Relaxed point defects in UHf2N6Li6 (P-31m)

Each is one defect in a periodic cell, named by the atoms that it adds and removes. Nearby atoms may have rearranged, and its site needn't be the most stable one. Unless it was free, the lattice is the bulk crystal's, which may come from another functional.

One N vacancy (Hf12Li36N35U6, net moment 0.9 μB), relaxed in r2SCAN:
89
Lattice="-8.698 -5.0218 0 8.6602 -4.9562 -5.4131 26.0327 -4.9156 0.0458" pbc="T T T"
Hf 8.663 -11.61 -5.396
Hf 20.245 -11.575 -5.374
U 11.538 -9.941 -5.39
U 17.332 -9.932 -5.388
U 28.904 -9.889 -5.374
Hf 8.626 -8.291 -5.405
Hf 14.421 -8.285 -5.396
Hf 25.996 -8.255 -5.374
Hf 11.566 -6.594 -5.405
N 16.338 -11.644 -4.172
N 22.121 -11.623 -4.17
N 7.73 -9.958 -4.191
N 13.515 -9.945 -4.182
N 19.311 -9.927 -4.172
N 25.099 -9.903 -4.17
N 4.782 -8.283 -4.217
N 10.563 -8.251 -4.195
N 16.356 -8.243 -4.187
N 22.15 -8.234 -4.182
N 27.933 -8.207 -4.169
N 1.901 -6.687 -4.21
N 7.654 -6.671 -4.205
N 13.457 -6.651 -4.191
N 19.251 -6.633 -4.182
N 4.84 -4.99 -4.21
N 10.648 -4.942 -4.205
Li 18.299 -11.608 -3.28
Li 24.069 -11.558 -3.263
Li 9.59 -9.944 -3.295
Li 15.38 -9.934 -3.288
Li 21.179 -9.919 -3.284
Li 26.956 -9.913 -3.281
Li 1.075 -8.302 -3.271
Li 6.721 -8.278 -3.306
Li 12.514 -8.255 -3.295
Li 18.309 -8.243 -3.288
Li 24.094 -8.236 -3.284
Li 29.899 -8.214 -3.281
Li 3.849 -6.667 -3.318
Li 9.622 -6.622 -3.321
Li 15.423 -6.626 -3.301
Li 21.219 -6.621 -3.304
Li 6.652 -5.081 -3.271
Li 12.507 -4.937 -3.306
Li 13.476 -9.965 -2.083
Li 19.291 -9.925 -2.063
Li 4.787 -8.291 -2.071
Li 10.567 -8.26 -2.071
Li 22.155 -8.243 -2.058
Li -3.891 -6.7 -2.095
Li 7.714 -6.667 -2.072
Li 1.906 -6.647 -2.078
Li 13.476 -6.627 -2.077
Li 19.288 -6.609 -2.083
Li 25.044 -6.604 -2.063
Li -0.95 -5.003 -2.095
Li 4.803 -4.974 -2.078
Li 10.615 -4.992 -2.072
Li 16.397 -4.941 -2.077
Li 1.907 -3.303 -2.091
Li 16.359 -8.248 -2.049
Li 7.704 -3.301 -2.048
N 15.332 -9.968 -1.198
N 21.152 -9.931 -1.165
N 6.752 -8.265 -1.186
N 12.532 -8.242 -1.195
N 18.363 -8.218 -1.198
N 24.119 -8.218 -1.165
N -1.932 -6.697 -1.192
N 3.851 -6.671 -1.184
N 9.64 -6.653 -1.179
N 15.426 -6.631 -1.175
N 21.219 -6.622 -1.171
N 0.906 -4.984 -1.197
N 6.682 -4.98 -1.181
N 12.48 -4.958 -1.186
N 18.267 -4.93 -1.195
N 3.863 -3.277 -1.197
N 9.67 -3.255 -1.181
N 0.96 -1.663 -1.193
U 17.321 -9.914 0.028
Hf 14.402 -8.318 -0.008
Hf 20.219 -8.267 0.041
Hf 5.793 -6.635 0.016
Hf 17.399 -6.588 -0.008
Hf 23.145 -6.578 0.041
U -2.905 -5.011 0
U 14.466 -4.968 0.028
Hf 11.547 -3.313 0.016
